Relaxed crystal structures

Bi2CdSe4 (Fd-3m), relaxed in r2SCAN+rVV10:
{"group": "Fd-3m", "origin": 2, "cell": {"a": 11.896}, "sites": [["Cd", "8a", 0.125, 0.125, 0.125], ["Bi", "16d", 0.5, 0.5, 0.5], ["Se", "32e", 0.2539, 0.2539, 0.2539]]}

Na2BiSbSe4 (Imma), relaxed in r2SCAN+rVV10:
{"group": "Imma", "cell": {"a": 8.321, "b": 8.392, "c": 11.816}, "sites": [["Bi", "4a", 0, 0, 0], ["Sb", "4d", 0.25, 0.25, 0.75], ["Na", "4b", 0, 0, 0.5], ["Na", "4c", 0.25, 0.25, 0.25], ["Se", "8h", 0, 0.0094, 0.751], ["Se", "8i", 0.2477, 0.25, 0.9952]]}

Na2BiSbSe4 (P2/m), relaxed in r2SCAN:
{"group": "P2/m", "cell": {"a": 7.206, "b": 4.162, "c": 7.439, "beta": 108.86}, "sites": [["Bi", "1a", 0, 0, 0], ["Sb", "1e", 0.5, 0.5, 0], ["Na", "1f", 0, 0.5, 0.5], ["Na", "1g", 0.5, 0, 0.5], ["Se", "2m", 0.7404, 0, 0.2357], ["Se", "2n", 0.2511, 0.5, 0.2386]]}

NaLiBiSbSe4 (P2/m), relaxed in r2SCAN+rVV10:
{"group": "P2/m", "cell": {"a": 7.118, "b": 4.11, "c": 7.174, "beta": 109.32}, "sites": [["Bi", "1a", 0, 0, 0], ["Sb", "1e", 0.5, 0.5, 0], ["Li", "1f", 0, 0.5, 0.5], ["Na", "1g", 0.5, 0, 0.5], ["Se", "2m", 0.7496, 0, 0.2497], ["Se", "2n", 0.2504, 0.5, 0.2498]]}

NaLiBi2Se4 (P2/m), relaxed in r2SCAN+rVV10:
{"group": "P2/m", "cell": {"a": 7.178, "b": 4.143, "c": 7.187, "beta": 109.4}, "sites": [["Bi", "1a", 0, 0, 0], ["Bi", "1e", 0.5, 0.5, 0], ["Li", "1f", 0, 0.5, 0.5], ["Na", "1g", 0.5, 0, 0.5], ["Se", "2m", 0.7557, 0, 0.2543], ["Se", "2n", 0.2458, 0.5, 0.2515]]}

Na3LiBi4Se8 (R-3m), relaxed in r2SCAN+rVV10:
{"group": "R-3m", "cell": {"a": 8.324, "c": 20.643}, "sites": [["Li", "3a", 0, 0, 0], ["Na", "9e", 0.5, 0, 0], ["Bi", "3b", 0, 0, 0.5], ["Bi", "9d", 0.5, 0, 0.5], ["Se", "18h", 0.1646, 0.8354, 0.0839], ["Se", "6c", 0, 0, 0.2485]]}

KNaBi2Se4 (P2/m), relaxed in r2SCAN+rVV10:
{"group": "P2/m", "cell": {"a": 7.318, "b": 4.221, "c": 7.739, "beta": 108.32}, "sites": [["Bi", "1a", 0, 0, 0], ["Bi", "1e", 0.5, 0.5, 0], ["Na", "1f", 0, 0.5, 0.5], ["K", "1g", 0.5, 0, 0.5], ["Se", "2m", 0.748, 0, 0.2291], ["Se", "2n", 0.2368, 0.5, 0.2254]]}

NaLiBi2Se4 (R-3m), relaxed in r2SCAN+rVV10:
{"group": "R-3m", "cell": {"a": 4.136, "c": 40.708}, "sites": [["Na", "3a", 0, 0, 0], ["Li", "3b", 0, 0, 0.5], ["Bi", "6c", 0, 0, 0.2468], ["Se", "6c", 0, 0, 0.3779], ["Se", "6c", 0, 0, 0.129]]}

NaLiBi2Se4 (R3m), relaxed in r2SCAN+rVV10:
{"group": "R3m", "cell": {"a": 4.17, "c": 42.116}, "sites": [["Na", "3a", 0, 0, 0], ["Li", "3a", 0, 0, 0.8234], ["Bi", "3a", 0, 0, 0.4196], ["Bi", "3a", 0, 0, 0.5863], ["Se", "3a", 0, 0, 0.714], ["Se", "3a", 0, 0, 0.1288], ["Se", "3a", 0, 0, 0.8817], ["Se", "3a", 0, 0, 0.2948]]}
